Relaxed crystal structures

Bi6Cr2O15 (Ccc2), relaxed in r2SCAN+rVV10:
{"group": "Ccc2", "cell": {"a": 12.302, "b": 19.741, "c": 5.839}, "sites": [["Bi", "8d", 0.1028, 0.202, 0], ["Bi", "8d", 0.1092, 0.0646, 0.4094], ["Bi", "8d", 0.1777, 0.4325, 1.0025], ["Cr", "8d", 0.1319, 0.3369, 0.518], ["O", "4a", 0, 0, 0.2276], ["O", "8d", 0.0117, 0.157, 0.2802], ["O", "8d", 0.0465, 0.2768, 0.5946], ["O", "8d", 0.0715, 0.41, 0.5081], ["O", "8d", 0.1576, 0.0967, 0.0539], ["O", "8d", 0.1857, 0.3211, 0.2663], ["O", "8d", 0.2285, 0.3416, 0.7171], ["O", "8d", 0.2457, 0.4995, 0.2622]]}

CrO3 (Ama2), relaxed in r2SCAN+rVV10:
{"group": "Ama2", "cell": {"a": 5.684, "b": 8.253, "c": 4.682}, "sites": [["Cr", "4b", 0.25, 0.1033, 0.5], ["O", "4a", 0, 0, 0.3842], ["O", "4b", 0.25, 0.1191, 0.8321], ["O", "4b", 0.25, 0.2778, 0.3688]]}

KCrO2 (R-3m), relaxed in r2SCAN+rVV10:
{"group": "R-3m", "cell": {"a": 3.032, "c": 17.799}, "sites": [["K", "3a", 0, 0, 0], ["Cr", "3b", 0, 0, 0.5], ["O", "6c", 0, 0, 0.224]]}

CrAsO3 (R-3), relaxed in r2SCAN+rVV10:
{"group": "R-3", "cell": {"a": 4.831, "c": 19.091}, "sites": [["As", "6c", 0, 0, 0.1021], ["Cr", "6c", 0, 0, 0.3332], ["O", "18f", 0.3296, -0.0006, 0.0585]]}

CoCrO4 (Cmcm), relaxed in r2SCAN+rVV10:
{"group": "Cmcm", "cell": {"a": 5.486, "b": 8.089, "c": 6.152}, "sites": [["Co", "4a", 0, 0, 0], ["Cr", "4c", 0, 0.3597, 0.25], ["O", "8f", 0, 0.2436, 0.0365], ["O", "8g", 0.2551, 0.4782, 0.25]]}

Co2CrO6 (P-31m), relaxed in r2SCAN+rVV10:
{"group": "P-31m", "cell": {"a": 4.846, "c": 4.308}, "sites": [["Cr", "1a", 0, 0, 0], ["Co", "2c", "1/3", "2/3", 0], ["O", "6k", 0.3366, 0, 0.2181]]}

CoO2 (P-3m1), relaxed in r2SCAN+rVV10:
{"group": "P-3m1", "cell": {"a": 2.784, "c": 4.309}, "sites": [["Co", "1a", 0, 0, 0], ["O", "2d", "1/3", "2/3", 0.2174]]}

Cr4As2O9 (P321), relaxed in r2SCAN+rVV10:
{"group": "P321", "cell": {"a": 4.861, "c": 8.656}, "sites": [["Cr", "2c", 0, 0, 0.1462], ["Cr", "2d", "1/3", "2/3", 0.1225], ["As", "2d", "1/3", "2/3", 0.643], ["O", "3e", 0.3152, 0, 0], ["O", "6g", -0.0017, 0.6547, 0.2603]]}

Cr2O3 (R-3c), relaxed in r2SCAN+rVV10:
{"group": "R-3c", "cell": {"a": 4.931, "c": 13.609}, "sites": [["Cr", "12c", 0, 0, 0.3469], ["O", "18e", 0.3079, 0, 0.25]]}

CrVO5 (Pmn21), relaxed in r2SCAN+rVV10:
{"group": "Pmn2_1", "cell": {"a": 3.551, "b": 4.398, "c": 11.173}, "sites": [["Cr", "2a", 0, 0.867, 0.1012], ["V", "2a", 0, 0.8954, 0.4026], ["O", "2a", 0, 0.517, 0.1077], ["O", "2a", 0, 0.5362, 0.4023], ["O", "2a", 0, -0.0081, 0.9389], ["O", "2a", 0, 0.0167, 0.5779], ["O", "2a", 0, -0.0018, 0.2531]]}

CrBO3 (R-3c), relaxed in r2SCAN+rVV10:
{"group": "R-3c", "cell": {"a": 4.574, "c": 14.214}, "sites": [["Cr", "6b", 0, 0, 0], ["B", "6a", 0, 0, 0.25], ["O", "18e", 0.3007, 0, 0.25]]}

CrVO5 (Pnma), relaxed in r2SCAN+rVV10:
{"group": "Pnma", "cell": {"a": 9.753, "b": 3.57, "c": 9.897}, "sites": [["Cr", "4c", 0.379, 0.25, 0.5049], ["V", "4c", 0.0734, 0.25, 0.6031], ["O", "4c", 0.2502, 0.25, 0.6336], ["O", "4c", 0.5019, 0.25, 0.7538], ["O", "4c", 0.2972, 0.25, 0.3717], ["O", "4c", 0.5706, 0.25, 0.4655], ["O", "4c", 0.4322, 0.25, 0.0397]]}

Cr2O5 (Pmmn), relaxed in r2SCAN+rVV10:
{"group": "Pmmn", "origin": 2, "cell": {"a": 10.831, "b": 3.576, "c": 4.541}, "sites": [["Cr", "4f", 0.0974, 0.25, 0.8792], ["O", "4f", 0.1016, 0.25, 0.5391], ["O", "4f", 0.9309, 0.25, 1.0105], ["O", "2a", 0.25, 0.25, 1.0075]]}

CrAsO3 (Pnma), relaxed in r2SCAN+rVV10:
{"group": "Pnma", "cell": {"a": 5.732, "b": 7.408, "c": 4.905}, "sites": [["Cr", "4b", 0, 0, 0.5], ["As", "4c", -0.0014, 0.25, 0.9774], ["O", "4c", 0.0475, 0.25, 0.3447], ["O", "8d", 0.1844, 0.0645, 0.8511]]}

CrAsO3 (P-31c), relaxed in r2SCAN+rVV10:
{"group": "P-31c", "cell": {"a": 4.831, "c": 12.728}, "sites": [["Cr", "2a", 0, 0, 0.25], ["Cr", "2d", "2/3", "1/3", 0.25], ["As", "4f", "1/3", "2/3", 0.4031], ["O", "12i", 0.6634, 0.6669, 0.3377]]}

CrAsO3 (P6322), relaxed in r2SCAN+rVV10:
{"group": "P6_322", "cell": {"a": 4.831, "c": 12.749}, "sites": [["Cr", "2b", 0, 0, 0.25], ["Cr", "2d", "2/3", "1/3", 0.25], ["As", "4f", "1/3", "2/3", 0.4029], ["O", "12i", 0.6633, 0.6669, 0.3376]]}
